Relaxed crystal structures

MgWO4 (C2/m), relaxed in r2SCAN+rVV10:
{"group": "C2/m", "cell": {"a": 10.273, "b": 9.237, "c": 7.058, "beta": 107.72}, "sites": [["Mg", "4h", 0, 0.1802, 0.5], ["Mg", "4i", 0.7988, 0, 0.1429], ["W", "4g", 0, 0.2472, 0], ["W", "4i", 0.2674, 0, 0.403], ["O", "4i", 0.8596, 0, 0.4612], ["O", "4i", 0.1942, 0, 0.1405], ["O", "8j", 0.1435, 0.3552, 0.1094], ["O", "8j", 0.4593, 0.3481, 0.1991], ["O", "8j", 0.3651, 0.1573, 0.4699]]}

MgWO4 (C2/m), relaxed in r2SCAN+rVV10:
{"group": "C2/m", "cell": {"a": 9.683, "b": 8.859, "c": 7.651, "beta": 113.75}, "sites": [["Mg", "4h", 0, 0.1942, 0.5], ["Mg", "4i", 0.8057, 0, 0.1554], ["W", "4g", 0, 0.2125, 0], ["W", "4i", 0.2128, 0, 0.3608], ["O", "4i", 0.1508, 0, 0.562], ["O", "4i", 0.1491, 0, 0.0839], ["O", "8j", 0.1548, 0.3336, 0.0747], ["O", "8j", 0.0041, 0.1496, 0.2398], ["O", "8j", 0.3342, 0.1546, 0.4162]]}

MgMoO4 (Cmcm), relaxed in r2SCAN+rVV10:
{"group": "Cmcm", "cell": {"a": 5.729, "b": 8.548, "c": 6.288}, "sites": [["Mg", "4a", 0, 0, 0], ["Mo", "4c", 0, 0.358, 0.25], ["O", "8f", 0, 0.2393, 0.0265], ["O", "8g", 0.258, 0.4791, 0.25]]}

MgWO4 (P2/c), relaxed in r2SCAN+rVV10:
{"group": "P2/c", "cell": {"a": 5.423, "b": 5.448, "c": 5.474, "beta": 116.64}, "sites": [["W", "2e", 0, 0.848, 0.25], ["Mg", "2f", 0.5, 0.367, 0.25], ["O", "4g", 0.1912, 0.1142, 0.1526], ["O", "4g", 0.7226, 0.634, 0.1769]]}

MgWO4 (C2/m), relaxed in r2SCAN+rVV10:
{"group": "C2/m", "cell": {"a": 9.941, "b": 11.424, "c": 4.619, "beta": 89.86}, "sites": [["W", "4g", 0, 0.147, 0], ["W", "4i", 0.274, 0, 0.0217], ["Mg", "4h", 0, 0.3768, 0.5], ["Mg", "4f", 0.25, 0.25, 0.5], ["O", "4i", 0.0854, 0, 0.1984], ["O", "8j", 0.0758, 0.244, 0.2599], ["O", "4i", 0.5945, 0, 0.2511], ["O", "8j", 0.329, 0.1183, 0.254], ["O", "8j", 0.8366, 0.1223, 0.2132]]}
